Relaxed structures: P63/mmc Na3As(0001) on P63/mmc MoSe2(0001)

3 cells of Na3As(0001) on 7 of MoSe2(0001), with [1-100] along [5-4-10]; the film is strained by +0.9% and +0.9% in the plane and −0.2% along its normal. The learned potential PET-MAD placed the film on the substrate, for up to three pairs of terminations. DFT then relaxed up to 6 Å on each side of the interface, with the rest of the substrate held and the rest of the film rigid, and the same atoms of each slab alone.

The interface (15 As, 28 Mo, 45 Na and 56 Se atoms), relaxed in r2SCAN+rVV10:
144
Lattice="-1.655 8.5995 0 -6.6199 -5.733 0 0 0 60.48" pbc="T T F"
Se -6.615 -1.911 7.053
Se -3.305 -1.911 7.053
Se -4.96 0.955 7.053
Se -1.65 0.955 7.053
Se -6.615 3.822 7.053
Se -3.305 3.822 7.053
Se -1.65 6.688 7.053
Mo -6.617 -3.823 8.707
Mo -4.962 -0.956 8.707
Mo -1.652 -0.956 8.707
Mo -6.617 1.91 8.707
Mo -3.307 1.91 8.707
Mo -4.962 4.777 8.707
Mo -1.652 4.777 8.707
Se -6.617 -1.912 10.356
Se -3.307 -1.912 10.356
Se -4.962 0.954 10.356
Se -1.653 0.954 10.356
Se -6.617 3.821 10.356
Se -3.308 3.821 10.356
Se -1.653 6.687 10.356
Se -6.62 -3.822 13.641
Se -4.965 -0.955 13.641
Se -1.655 -0.956 13.641
Se -6.62 1.911 13.641
Se -3.31 1.911 13.641
Se -4.965 4.777 13.641
Se -1.655 4.777 13.641
Mo -6.62 -1.911 15.3
Mo -3.31 -1.911 15.3
Mo -4.965 0.956 15.3
Mo -1.655 0.955 15.3
Mo -6.62 3.822 15.3
Mo -3.31 3.822 15.3
Mo -1.655 6.689 15.3
Se -6.62 -3.822 16.96
Se -4.965 -0.955 16.96
Se -1.655 -0.956 16.96
Se -6.62 1.911 16.96
Se -3.31 1.911 16.96
Se -4.965 4.777 16.96
Se -1.655 4.777 16.96
Se -6.62 -1.911 20.204
Se -3.31 -1.911 20.204
Se -4.965 0.956 20.204
Se -1.655 0.955 20.204
Se -6.62 3.822 20.204
Se -3.31 3.822 20.204
Se -1.655 6.689 20.204
Mo -6.62 -3.822 21.863
Mo -4.965 -0.955 21.863
Mo -1.655 -0.956 21.863
Mo -6.62 1.911 21.863
Mo -3.31 1.911 21.863
Mo -4.965 4.777 21.863
Mo -1.655 4.777 21.863
Se -6.62 -1.911 23.523
Se -3.31 -1.911 23.523
Se -4.965 0.956 23.523
Se -1.655 0.955 23.523
Se -6.62 3.822 23.523
Se -3.31 3.822 23.523
Se -1.655 6.689 23.523
Se -6.604 -3.824 26.761
Se -4.95 -0.952 26.77
Se -1.635 -0.96 26.77
Se -6.605 1.91 26.778
Se -3.297 1.91 26.761
Se -4.954 4.774 26.769
Se -1.639 4.778 26.76
Mo -6.613 -1.917 28.418
Mo -3.295 -1.914 28.424
Mo -4.942 0.961 28.431
Mo -1.64 0.962 28.419
Mo -6.615 3.824 28.431
Mo -3.288 3.816 28.418
Mo -1.637 6.676 28.431
Se -6.61 -3.817 30.092
Se -4.946 -0.961 30.074
Se -1.645 -0.958 30.075
Se -6.604 1.91 30.103
Se -3.286 1.912 30.092
Se -4.948 4.781 30.076
Se -1.642 4.769 30.093
Na -6.292 -0.318 32.627
Na -0.38 -0.131 32.626
Na -4.834 3.256 32.62
Na -3.285 -1.929 33.257
Na -1.63 2.853 33.856
As -5.419 -3.886 34.125
As -3.908 0.901 34.125
As -2.174 5.8 34.126
Na -6.593 1.893 34.919
Na -5.702 -1.21 35.557
Na -1.429 -0.175 35.556
Na -4.337 4.196 35.553
Na -5.605 -3.944 37.066
Na -3.856 1.1 37.064
Na -2.021 5.661 37.064
Na -3.277 -1.926 38.57
As -6.035 -0.97 38.57
As -1.07 -0.015 38.57
Na -6.587 1.896 38.57
Na -1.622 2.852 38.57
As -4.38 3.807 38.57
Na -5.483 -3.837 40.077
Na -3.828 0.941 40.077
Na -2.173 5.718 40.077
Na -6.035 -0.97 41.519
Na -1.07 -0.015 41.519
Na -4.38 3.807 41.519
As -5.483 -3.837 43.026
Na -3.277 -1.926 43.026
As -3.828 0.941 43.026
Na -6.587 1.896 43.026
Na -1.622 2.852 43.026
As -2.173 5.718 43.026
Na -6.035 -0.97 44.533
Na -1.07 -0.015 44.533
Na -4.38 3.807 44.533
Na -5.483 -3.837 45.974
Na -3.828 0.941 45.974
Na -2.173 5.718 45.974
Na -3.277 -1.926 47.481
As -6.035 -0.97 47.481
As -1.07 -0.015 47.481
Na -6.587 1.896 47.481
Na -1.622 2.852 47.481
As -4.38 3.807 47.481
Na -5.48 -3.825 49.001
Na -3.825 0.953 49.001
Na -2.17 5.73 49.001
Na -6.03 -0.966 50.41
Na -1.065 -0.01 50.41
Na -4.375 3.812 50.41
Na -3.275 -1.929 51.895
Na -6.585 1.893 51.895
Na -1.62 2.849 51.895
As -5.481 -3.839 51.981
As -3.827 0.938 51.981
As -2.172 5.716 51.981
Na -6.038 -0.974 53.403
Na -1.073 -0.018 53.403
Na -4.383 3.804 53.403

The strained slab of P63/mmc Na3As(0001) alone (15 As and 45 Na atoms), relaxed in r2SCAN+rVV10:
60
Lattice="-1.655 8.5995 0 -6.6199 -5.733 0 0 0 34.56" pbc="T T F"
Na -6.16 -0.54 6.91
Na -0.611 -0.063 6.918
Na -4.607 3.486 6.916
Na -3.242 -1.914 7.929
As -5.405 -3.852 8.347
As -3.83 0.933 8.348
Na -1.58 2.863 8.332
As -2.135 5.776 8.348
Na -6.547 1.908 8.98
Na -5.764 -1.149 9.867
Na -1.317 -0.126 9.867
Na -4.295 4.117 9.869
Na -5.541 -3.939 11.301
Na -3.834 1.083 11.304
Na -1.996 5.703 11.304
Na -3.247 -1.921 12.816
As -6.005 -0.966 12.816
As -1.04 -0.011 12.816
Na -6.557 1.901 12.816
Na -1.592 2.856 12.816
As -4.35 3.812 12.816
Na -5.454 -3.833 14.323
Na -3.799 0.945 14.323
Na -2.144 5.723 14.323
Na -6.005 -0.966 15.765
Na -1.04 -0.011 15.765
Na -4.35 3.812 15.765
As -5.454 -3.833 17.272
Na -3.247 -1.921 17.272
As -3.799 0.945 17.272
Na -6.557 1.901 17.272
Na -1.592 2.856 17.272
As -2.144 5.723 17.272
Na -6.005 -0.966 18.779
Na -1.04 -0.011 18.779
Na -4.35 3.812 18.779
Na -5.454 -3.833 20.22
Na -3.799 0.945 20.22
Na -2.144 5.723 20.22
Na -3.247 -1.921 21.727
As -6.005 -0.966 21.727
As -1.04 -0.011 21.727
Na -6.557 1.901 21.727
Na -1.592 2.856 21.727
As -4.35 3.812 21.727
Na -5.45 -3.821 23.247
Na -3.795 0.957 23.247
Na -2.14 5.734 23.247
Na -6 -0.961 24.656
Na -1.035 -0.006 24.656
Na -4.345 3.816 24.656
Na -3.245 -1.924 26.141
Na -6.555 1.898 26.141
Na -1.59 2.853 26.141
As -5.452 -3.835 26.228
As -3.797 0.943 26.228
As -2.142 5.72 26.228
Na -6.008 -0.969 27.65
Na -1.043 -0.014 27.65
Na -4.353 3.808 27.65
